Relaxed surfaces of ZnCdTe2 (Pna21)

Miller indices refer to the conventional cell with roughly a = 7.7 Å, b = 8.9 Å, c = 7.3 Å. A slab's termination, or an adsorbate's site, needn't be the most stable one. Unless it was free, the lattice is the bulk crystal's, which may come from another functional.

A (010) slab (8 Cd, 16 Te and 8 Zn atoms), relaxed in r2SCAN+rVV10:
32
Lattice="7.31 0 0 0 7.6673 0 0 0 30.1556" pbc="T T F"
Te 6.532 7.061 6.99
Te 2.648 4.255 7.182
Cd 3.953 6.593 7.842
Zn 0.254 4.887 7.857
Cd 7.269 0.614 9.402
Zn 3.579 3.281 9.419
Te 6.257 3.274 9.42
Te 2.791 0.737 9.631
Te 2.782 4.553 11.611
Cd 7.264 4.485 11.776
Zn 3.611 7.064 11.758
Te 6.26 7.126 11.799
Te 2.6 0.539 13.893
Zn 7.27 0.598 13.947
Cd 3.619 3.166 13.921
Te 6.438 3.1 14.083
Te 6.438 6.934 16.073
Zn 7.27 4.432 16.209
Cd 3.619 7 16.235
Te 2.6 4.372 16.262
Cd 7.264 0.651 18.38
Zn 3.611 3.23 18.397
Te 6.26 3.292 18.356
Te 2.782 0.719 18.544
Te 2.791 4.571 20.525
Zn 3.579 7.114 20.736
Te 6.257 7.107 20.735
Cd 7.269 4.448 20.754
Zn 0.254 1.053 22.299
Cd 3.953 2.759 22.314
Te 2.648 0.421 22.974
Te 6.532 3.228 23.166

A (320) slab (20 Cd, 40 Te and 20 Zn atoms), relaxed in r2SCAN+rVV10:
80
Lattice="7.31 0 0 0 30.7995 0 0 0 23.5067" pbc="T T F"
Te 6.516 27.516 7.013
Te 2.638 30.298 6.992
Te 2.63 7.001 7.11
Te 6.5 19.621 7.11
Te 6.282 4.488 7.161
Te 2.848 22.733 7.15
Te 6.274 11.988 7.257
Te 2.848 14.835 7.273
Cd 3.933 20.294 7.839
Cd 3.927 28.008 7.823
Zn 0.289 29.693 7.816
Zn 3.873 4.923 7.931
Zn 0.221 6.602 7.894
Zn 3.883 12.595 7.945
Cd 0.223 14.337 7.938
Cd 0.287 22.027 7.866
Cd 3.57 0.553 9.413
Te 2.565 10.889 9.39
Zn 7.22 18.65 9.428
Te 6.423 0.5 9.499
Cd 7.222 3.241 9.486
Cd 3.568 8.222 9.455
Te 6.412 8.357 9.454
Zn 7.203 10.913 9.45
Zn 3.566 15.986 9.511
Te 2.574 18.459 9.458
Zn 3.563 23.7 9.469
Cd 7.239 26.385 9.473
Te 2.758 3.283 9.605
Te 6.225 16.18 9.571
Te 6.232 23.724 9.61
Te 2.766 26.242 9.655
Te 6.414 19.919 11.621
Te 2.579 22.502 11.619
Te 6.404 12.034 11.727
Cd 3.564 12.136 11.714
Cd 3.574 19.85 11.694
Zn 7.232 22.445 11.682
Te 2.584 30.015 11.717
Zn 7.236 30.13 11.722
Zn 3.577 4.451 11.825
Cd 7.229 7.045 11.813
Cd 7.219 14.76 11.793
Te 2.749 14.862 11.78
Zn 3.581 27.565 11.785
Te 6.239 27.68 11.79
Te 6.234 4.393 11.888
Te 2.759 6.976 11.886
Te 6.421 0.653 13.851
Te 2.577 3.172 13.897
Te 2.57 10.716 13.935
Te 6.414 23.613 13.901
Cd 3.584 0.511 14.034
Zn 7.218 3.196 14.038
Te 6.229 8.436 14.049
Zn 7.221 10.909 13.996
Cd 3.567 23.655 14.021
Te 2.767 26.396 14.008
Zn 3.565 8.246 14.079
Zn 3.548 15.982 14.056
Te 6.22 16.006 14.116
Te 2.757 18.539 14.052
Cd 7.223 18.673 14.052
Cd 7.225 26.343 14.094
Cd 3.942 4.868 15.641
Cd 3.878 12.559 15.568
Zn 0.228 14.301 15.561
Zn 3.876 20.293 15.613
Zn 0.218 21.972 15.575
Cd 0.278 6.601 15.668
Zn 3.944 28.002 15.691
Cd 0.272 29.687 15.684
Te 6.503 12.061 16.234
Te 2.618 14.908 16.25
Te 2.626 22.408 16.346
Te 6.503 4.162 16.356
Te 2.845 7.274 16.396
Te 6.285 19.894 16.397
Te 6.293 27.397 16.514
Te 2.861 30.179 16.493

A (100) slab (8 Cd, 16 Te and 8 Zn atoms), relaxed in r2SCAN+rVV10:
32
Lattice="7.31 0 0 0 8.9036 0 0 0 27.3252" pbc="T T F"
Te 6.618 7.702 6.967
Te 6.38 3.437 7.109
Cd 4.072 7.775 7.889
Zn 4.023 3.373 7.985
Te 2.583 5.479 8.44
Zn 7.149 5.582 8.417
Cd 7.158 1.106 8.475
Te 2.751 1.212 8.668
Te 6.428 5.651 10.977
Cd 3.6 5.545 11.102
Te 6.241 1.016 11.163
Zn 3.598 1.113 11.182
Zn 7.244 7.776 12.311
Te 2.578 7.875 12.317
Cd 7.256 3.345 12.38
Te 2.766 3.239 12.501
Te 6.421 7.691 14.824
Cd 3.601 7.797 14.945
Zn 3.589 3.324 15.015
Te 6.233 3.423 15.008
Zn 7.253 5.565 16.143
Cd 7.255 1.094 16.224
Te 2.586 5.468 16.162
Te 2.773 1.199 16.348
Te 6.406 5.664 18.657
Cd 3.503 5.558 18.85
Te 6.238 1.027 18.885
Zn 3.494 1.13 18.908
Zn 0.368 7.825 19.34
Cd 0.417 3.323 19.436
Te 2.725 7.889 20.216
Te 2.963 3.25 20.358

A (110) slab (8 Cd, 16 Te and 8 Zn atoms), relaxed in r2SCAN+rVV10 with the first 13 atoms held:
32
Lattice="7.31 0 0 0 11.7499 0 0 0 25.1944" pbc="T T F"
Te 6.486 6.117 10.607
Cd 3.666 6.234 10.58
Cd 0.011 1.228 11.59
Te 2.831 1.184 11.702
Zn 3.66 10.458 12.077
Te 6.298 10.421 12.194
Te 2.643 5.257 13.019
Zn 0.005 5.378 13
Zn 3.66 2.885 13.54
Te 6.298 3.006 13.521
Te 2.643 9.591 14.345
Zn 0.005 9.554 14.463
Te 6.486 7.079 14.838
Te 2.747 0.384 7.054
Te 6.381 9.619 7.547
Zn 0.349 0.067 7.874
Zn 3.982 10.229 8.214
Te 2.774 4.739 8.363
Te 6.453 2.082 9.02
Cd 3.536 2.155 9.11
Zn 0.442 4.319 9.222
Cd 7.281 8.81 10.073
Te 2.826 8.906 10.132
Cd 3.638 7.01 15.017
Cd 4.083 11.456 15.828
Te 2.787 2.169 15.941
Cd 7.19 1.895 16.001
Te 6.639 10.96 16.588
Cd 0.366 5.649 16.936
Zn 4.05 4.052 17.253
Te 2.942 6.327 17.643
Te 6.386 3.548 18.146

A (210) slab (12 Cd, 24 Te and 12 Zn atoms), relaxed in r2SCAN+rVV10 with the first 20 atoms held:
48
Lattice="7.31 0 0 0 19.3877 0 0 0 24.5093" pbc="T T F"
Cd 0.011 6.371 10.183
Te 2.831 6.295 10.277
Te 6.486 11.329 10.711
Cd 3.666 11.449 10.72
Cd 0.011 14.003 11.071
Te 2.831 14.123 11.08
Te 6.486 19.157 11.515
Cd 3.666 19.081 11.608
Te 2.643 2.314 11.797
Zn 0.005 2.243 11.899
Zn 3.66 7.367 12.54
Te 6.298 7.489 12.558
Te 2.643 9.786 12.754
Zn 0.005 9.908 12.772
Zn 3.66 15.031 13.414
Te 6.298 14.96 13.515
Cd 0.011 17.581 13.704
Te 2.831 17.505 13.798
Te 6.486 3.151 14.232
Cd 3.666 3.272 14.241
Te 6.606 19.341 7.049
Te 2.926 3.076 7.403
Cd 4.056 0.598 7.829
Te 6.604 7.819 7.868
Cd 0.383 2.26 8.063
Te 2.726 10.656 8.175
Cd 4.019 8.285 8.689
Te 6.442 15.5 8.848
Zn 0.386 9.9 8.876
Te 2.638 17.974 9.191
Zn 7.199 17.976 9.221
Zn 4.058 15.855 9.587
Zn 3.627 3.788 9.816
Te 6.3 3.742 9.981
Te 2.835 5.963 14.612
Cd 7.285 5.859 14.671
Zn 0.395 13.22 14.82
Te 6.453 10.968 15.044
Cd 3.54 11.029 15.156
Te 2.771 13.695 15.515
Zn 3.991 19.099 15.517
Zn 0.328 1.311 15.675
Te 6.393 18.535 16.202
Te 2.736 1.743 16.431
Zn 4.038 7.397 16.436
Cd 0.393 9.009 16.634
Te 6.373 6.666 17.195
Te 2.969 9.483 17.45

A (120) slab (12 Cd, 24 Te and 12 Zn atoms), relaxed in r2SCAN+rVV10:
48
Lattice="7.31 0 0 0 17.732 0 0 0 23.6256" pbc="T T F"
Te 2.701 17.698 6.939
Te 2.919 4.574 7.032
Te 2.707 13.14 7.116
Te 2.937 8.877 7.205
Cd 0.394 4.419 8.001
Cd 0.354 8.898 8.013
Zn 0.35 13.288 7.992
Zn 0.403 17.671 7.965
Cd 3.485 2.208 8.441
Zn 3.483 6.668 8.51
Zn 3.474 11.074 8.537
Cd 3.474 15.474 8.474
Te 6.395 15.496 8.51
Te 6.214 11.21 8.567
Te 6.384 2.059 8.695
Te 6.205 6.644 8.765
Te 2.56 6.596 11.001
Te 2.568 2.063 11.135
Te 2.747 11.176 11.088
Zn 7.23 2.165 11.216
Zn 7.224 6.585 11.214
Cd 7.227 11.074 11.227
Te 2.755 15.516 11.228
Cd 7.232 15.524 11.237
Cd 3.577 4.368 12.388
Te 6.41 4.376 12.398
Cd 3.572 8.818 12.399
Zn 3.569 13.307 12.411
Zn 3.575 17.727 12.409
Te 6.223 0.097 12.491
Te 6.402 8.716 12.537
Te 6.215 13.296 12.625
Te 2.729 0.101 14.93
Te 2.55 13.248 14.861
Te 2.739 4.396 15.116
Te 2.559 8.682 15.058
Zn 7.129 8.818 15.089
Zn 7.138 13.224 15.115
Cd 7.129 4.418 15.151
Cd 7.14 17.684 15.185
Zn 4.005 6.604 15.633
Cd 4.009 10.994 15.613
Cd 4.049 15.473 15.625
Zn 4.058 2.221 15.66
Te 6.592 11.015 16.421
Te 6.362 6.752 16.51
Te 6.574 15.318 16.593
Te 6.356 2.194 16.686

A (210) slab (24 Cd, 48 Te and 24 Zn atoms), relaxed in r2SCAN+rVV10:
96
Lattice="7.31 0 0 0 38.7753 0 0 0 25.3127" pbc="T T F"
Te 6.506 0.044 7.033
Te 2.839 3.129 7.461
Te 6.544 27.216 7.791
Cd 3.96 0.643 7.862
Te 6.501 7.878 7.868
Cd 0.283 2.328 8.091
Te 2.646 29.997 8.064
Te 2.622 10.651 8.175
Cd 3.967 27.648 8.63
Cd 3.917 8.284 8.736
Te 6.308 34.967 8.73
Zn 0.298 29.297 8.82
Zn 0.275 9.946 8.921
Te 6.259 15.536 8.861
Te 2.613 17.996 9.027
Te 2.535 37.402 9.209
Zn 7.103 37.421 9.176
Te 6.316 22.986 9.584
Zn 3.944 35.264 9.573
Zn 3.859 15.867 9.716
Zn 0.209 17.557 9.823
Zn 3.555 3.818 9.874
Te 6.223 3.808 10.021
Cd 7.126 25.631 10.053
Cd 7.23 6.467 10.174
Te 2.721 25.672 10.202
Te 2.756 6.319 10.356
Zn 3.966 23.404 10.429
Cd 3.582 30.812 10.573
Te 6.432 30.76 10.632
Cd 3.546 11.407 10.708
Te 6.405 11.338 10.784
Cd 7.212 33.512 10.922
Cd 7.221 14.069 11.03
Te 2.753 33.51 11.057
Te 2.756 14.09 11.261
Cd 3.583 19.013 11.446
Te 6.382 38.544 11.49
Te 6.431 19.147 11.564
Cd 3.541 38.496 11.647
Zn 7.219 21.723 11.665
Te 2.589 21.671 11.765
Zn 7.217 2.263 11.905
Te 2.562 2.357 11.857
Zn 3.565 26.763 12.468
Te 6.225 26.846 12.464
Zn 3.567 7.368 12.638
Te 6.228 7.465 12.629
Te 2.572 29.197 12.684
Zn 7.222 29.294 12.675
Te 2.57 9.816 12.849
Zn 7.22 9.899 12.845
Zn 3.561 34.399 13.407
Te 6.244 14.991 13.548
Te 6.217 34.305 13.456
Zn 3.564 14.939 13.648
Te 2.776 17.515 13.749
Cd 7.196 36.941 13.666
Te 2.727 36.894 13.823
Cd 7.238 17.649 13.867
Te 6.411 22.572 14.052
Te 6.408 3.152 14.255
Cd 3.566 22.593 14.282
Cd 3.557 3.15 14.391
Te 2.75 25.324 14.528
Cd 7.201 25.255 14.605
Te 2.777 5.902 14.681
Cd 7.237 5.85 14.74
Zn 0.311 13.258 14.883
Te 6.411 30.343 14.957
Te 6.376 10.99 15.111
Cd 3.575 30.195 15.139
Cd 3.471 11.031 15.26
Te 2.568 32.854 15.292
Zn 7.21 32.844 15.439
Zn 3.864 19.105 15.49
Zn 0.204 20.795 15.596
Zn 0.289 1.398 15.74
Te 2.661 13.676 15.729
Zn 3.448 38.016 16.137
Te 6.19 38.035 16.103
Te 6.268 18.666 16.286
Zn 3.93 26.716 16.391
Zn 3.953 7.365 16.493
Te 2.604 21.126 16.452
Te 2.653 1.695 16.583
Cd 0.262 28.378 16.577
Cd 0.312 9.014 16.682
Te 6.277 26.011 17.137
Te 6.301 6.665 17.248
Cd 3.938 34.334 17.222
Te 2.846 28.784 17.445
Te 2.889 9.446 17.521
Cd 0.305 36.019 17.45
Te 6.494 33.533 17.852
Te 2.851 36.618 18.28

A (110) slab (16 Cd, 32 Te and 16 Zn atoms), relaxed in r2SCAN+rVV10:
64
Lattice="7.31 0 0 0 23.4999 0 0 0 26.5397" pbc="T T F"
Te 2.659 0.331 7.048
Te 6.292 21.36 7.527
Zn 0.262 0.053 7.894
Zn 3.892 21.939 8.237
Te 2.686 4.693 8.308
Te 2.623 16.369 8.313
Te 6.502 13.66 8.894
Cd 3.47 2.124 9.07
Te 6.382 2.056 9.076
Zn 0.382 4.292 9.24
Zn 0.281 15.948 9.266
Cd 3.91 14.292 9.592
Te 2.898 8.983 9.854
Cd 7.233 20.518 10.019
Te 2.766 20.618 10.172
Cd 3.467 6.293 10.478
Cd 3.57 17.898 10.455
Te 6.373 6.085 10.591
Te 6.418 17.847 10.618
Cd 0.363 8.552 10.743
Cd 7.234 13.015 11.519
Te 2.757 1.188 11.667
Cd 7.233 1.209 11.67
Te 2.765 12.879 11.719
Zn 3.579 10.312 11.973
Te 6.23 22.121 12.143
Zn 3.583 22.214 12.12
Te 6.245 10.431 12.214
Te 2.574 5.29 12.988
Zn 7.225 5.384 13.008
Te 2.565 17.003 12.963
Zn 7.221 17.119 13.04
Zn 3.566 2.894 13.5
Zn 3.57 14.629 13.532
Te 6.22 3.01 13.576
Te 6.229 14.722 13.552
Te 2.59 9.582 14.326
Zn 7.238 21.299 14.42
Te 2.575 21.392 14.397
Zn 7.234 9.701 14.566
Te 6.421 7.134 14.82
Cd 3.578 18.804 14.87
Te 6.412 18.825 14.872
Cd 3.579 6.998 15.021
Cd 4.018 11.461 15.797
Te 2.763 2.166 15.921
Te 2.717 13.928 15.948
Cd 7.225 2.115 16.085
Cd 7.122 13.72 16.062
Te 6.421 22.894 16.368
Cd 3.578 22.995 16.521
Te 6.553 11.03 16.686
Cd 0.255 5.721 16.947
Zn 3.936 4.064 17.273
Zn 4.037 15.72 17.3
Cd 7.125 17.889 17.469
Te 2.727 17.957 17.464
Te 2.847 6.353 17.646
Te 6.278 3.644 18.226
Te 6.341 15.32 18.232
Zn 0.237 21.574 18.303
Zn 3.917 19.959 18.646
Te 2.637 22.153 19.013
Te 6.314 19.682 19.492
